Relaxed structures: P-3m1 CaZn2As2(0001) on P42/nmc ZrO2(101)

3 cells of CaZn2As2(0001) on 2 of ZrO2(101), with [01-10] along [010]; the film is strained by +2.0% and +0.4% in the plane and −0.6% along its normal. The learned potential PET-MAD placed the film on the substrate, for up to three pairs of terminations. DFT then relaxed up to 6 Å on each side of the interface, with the rest of the substrate held and the rest of the film rigid, and the same atoms of each slab alone.

The interface (24 As, 12 Ca, 56 O, 24 Zn and 28 Zr atoms), relaxed in r2SCAN+rVV10:
144
Lattice="-7.1917 0 0 -3.5958 -6.3232 0 0 0 60.48" pbc="T T F"
O -5.413 -0.567 6.75
O -1.818 -0.567 6.75
O -7.19 -4.065 6.965
O -3.594 -4.065 6.965
Zr -8.994 -5.008 7.579
Zr -5.399 -5.008 7.579
Zr -7.173 -1.747 7.696
Zr -3.577 -1.747 7.696
O -5.387 -2.622 8.268
O -1.791 -2.622 8.268
O -7.2 -6.211 8.527
O -3.604 -6.211 8.527
O -8.995 -4.787 9.664
O -5.399 -4.787 9.664
O -7.187 -2.025 9.931
O -3.591 -2.025 9.931
Zr -5.392 -2.908 10.524
Zr -1.796 -2.908 10.524
Zr -7.19 -6.034 10.578
Zr -3.594 -6.034 10.578
O -5.393 -0.58 11.151
O -1.797 -0.58 11.151
O -7.193 -4.152 11.43
O -3.597 -4.152 11.43
O -5.394 -2.713 12.614
O -1.798 -2.713 12.614
O -7.192 -6.301 12.908
O -3.596 -6.301 12.908
Zr -7.192 -3.995 13.5
Zr -3.596 -3.995 13.5
Zr -5.394 -0.834 13.5
Zr -1.798 -0.834 13.5
O -8.99 -4.852 14.092
O -5.394 -4.852 14.092
O -7.192 -2.117 14.387
O -3.596 -2.117 14.387
O -5.394 -0.668 15.571
O -1.798 -0.668 15.571
O -7.192 -4.256 15.866
O -3.596 -4.256 15.866
Zr -8.99 -5.112 16.458
Zr -5.394 -5.112 16.458
Zr -7.192 -1.951 16.458
Zr -3.596 -1.951 16.458
O -5.394 -2.807 17.05
O -1.798 -2.807 17.05
O -7.192 -0.072 17.345
O -3.596 -0.072 17.345
O -8.99 -4.946 18.529
O -5.394 -4.946 18.529
O -7.192 -2.211 18.824
O -3.596 -2.211 18.824
Zr -7.192 -6.229 19.416
Zr -3.596 -6.229 19.416
Zr -5.394 -3.067 19.416
Zr -1.798 -3.067 19.416
O -5.394 -0.762 20.008
O -1.798 -0.762 20.008
O -7.192 -4.35 20.303
O -3.596 -4.35 20.303
O -5.351 -2.9 21.504
O -1.749 -2.869 21.477
O -7.266 -0.17 21.79
O -3.566 -0.24 21.77
Zr -7.269 -4.155 22.346
Zr -3.64 -4.243 22.378
Zr -1.82 -1.059 22.388
Zr -5.424 -0.96 22.387
O -9.017 -5.095 22.61
O -5.49 -5.037 23.058
O -7.129 -2.263 23.274
O -3.461 -2.431 23.356
O -5.059 -0.649 24.389
O -1.741 -0.915 24.522
O -3.545 -4.89 24.748
O -7.463 -4.43 24.698
Zr -5.572 -5.195 25.169
Zr -7.388 -2.29 25.3
Zr -3.646 -1.981 25.322
O -5.402 -3.093 25.488
Zr -9.08 -5.43 25.759
O -2.004 -3.109 26.13
O -3.389 -0.082 26.31
O -6.742 -0.73 26.396
Zn -6.472 -5.684 28.265
Zn -2.772 -3.282 28.286
Zn -6.496 -1.274 28.314
As -5.24 -3.459 28.636
As -8.872 -5.443 28.791
As -1.645 -1.291 29.113
Ca -4.064 -5.475 30.719
Ca -7.617 -3.41 30.712
Ca -4.08 -1.312 30.715
As -6.462 -5.512 32.501
As -2.857 -3.4 32.503
As -6.456 -1.29 32.498
Zn -8.861 -5.509 33.256
Zn -5.266 -3.401 33.256
Zn -1.67 -1.293 33.256
Zn -6.448 -5.508 35.074
Zn -2.852 -3.401 35.074
Zn -6.448 -1.293 35.074
As -8.852 -5.508 35.836
As -5.256 -3.4 35.836
As -1.66 -1.293 35.836
Ca -4.058 -5.508 37.628
Ca -7.654 -3.4 37.628
Ca -4.058 -1.292 37.628
As -6.455 -5.506 39.421
As -2.859 -3.399 39.421
As -6.455 -1.291 39.421
Zn -8.861 -5.509 40.179
Zn -5.266 -3.401 40.179
Zn -1.67 -1.293 40.179
Zn -6.448 -5.508 41.998
Zn -2.852 -3.401 41.998
Zn -6.448 -1.293 41.998
As -8.852 -5.508 42.76
As -5.256 -3.4 42.76
As -1.66 -1.293 42.76
Ca -4.058 -5.508 44.551
Ca -7.654 -3.4 44.551
Ca -4.058 -1.292 44.551
As -6.455 -5.506 46.345
As -2.859 -3.399 46.345
As -6.455 -1.291 46.345
Zn -8.861 -5.509 47.103
Zn -5.266 -3.401 47.103
Zn -1.67 -1.293 47.103
Zn -6.448 -5.508 48.922
Zn -2.852 -3.401 48.922
Zn -6.448 -1.293 48.922
As -8.853 -5.509 49.676
As -5.257 -3.401 49.676
As -1.661 -1.293 49.676
Ca -4.059 -5.505 51.464
Ca -7.655 -3.397 51.464
Ca -4.059 -1.289 51.464
As -6.457 -5.508 53.392
As -2.861 -3.401 53.392
As -6.457 -1.293 53.392
Zn -8.861 -5.508 53.749
Zn -5.265 -3.401 53.749
Zn -1.669 -1.293 53.749

The strained slab of P-3m1 CaZn2As2(0001) alone (24 As, 12 Ca and 24 Zn atoms), relaxed in r2SCAN+rVV10:
60
Lattice="-7.1917 0 0 -3.5958 -6.3232 0 0 0 38.4" pbc="T T F"
Zn -6.444 -5.517 6.542
Zn -2.848 -3.41 6.543
Zn -6.446 -1.3 6.542
As -8.85 -5.518 6.889
As -5.257 -3.408 6.892
As -1.662 -1.301 6.895
Ca -4.048 -5.513 8.825
Ca -7.642 -3.405 8.827
Ca -4.045 -1.299 8.825
As -6.446 -5.515 10.613
As -2.85 -3.407 10.614
As -6.446 -1.3 10.613
Zn -8.851 -5.516 11.365
Zn -5.255 -3.408 11.365
Zn -1.659 -1.3 11.365
Zn -6.437 -5.516 13.184
Zn -2.841 -3.408 13.184
Zn -6.437 -1.3 13.184
As -8.841 -5.515 13.946
As -5.245 -3.408 13.946
As -1.65 -1.3 13.946
Ca -4.047 -5.515 15.737
Ca -7.643 -3.407 15.737
Ca -4.047 -1.3 15.737
As -6.444 -5.513 17.53
As -2.849 -3.406 17.53
As -6.444 -1.298 17.53
Zn -8.851 -5.516 18.289
Zn -5.255 -3.408 18.289
Zn -1.659 -1.3 18.289
Zn -6.437 -5.516 20.108
Zn -2.841 -3.408 20.108
Zn -6.437 -1.3 20.108
As -8.841 -5.515 20.869
As -5.245 -3.408 20.869
As -1.65 -1.3 20.869
Ca -4.047 -5.515 22.661
Ca -7.643 -3.407 22.661
Ca -4.047 -1.3 22.661
As -6.444 -5.513 24.454
As -2.849 -3.406 24.454
As -6.444 -1.298 24.454
Zn -8.851 -5.516 25.213
Zn -5.255 -3.408 25.213
Zn -1.659 -1.3 25.213
Zn -6.437 -5.516 27.031
Zn -2.841 -3.408 27.031
Zn -6.437 -1.3 27.031
As -8.842 -5.516 27.785
As -5.246 -3.408 27.785
As -1.65 -1.3 27.785
Ca -4.048 -5.512 29.573
Ca -7.644 -3.404 29.573
Ca -4.048 -1.296 29.573
As -6.446 -5.516 31.501
As -2.85 -3.408 31.501
As -6.446 -1.3 31.501
Zn -8.85 -5.516 31.858
Zn -5.254 -3.408 31.858
Zn -1.658 -1.3 31.858
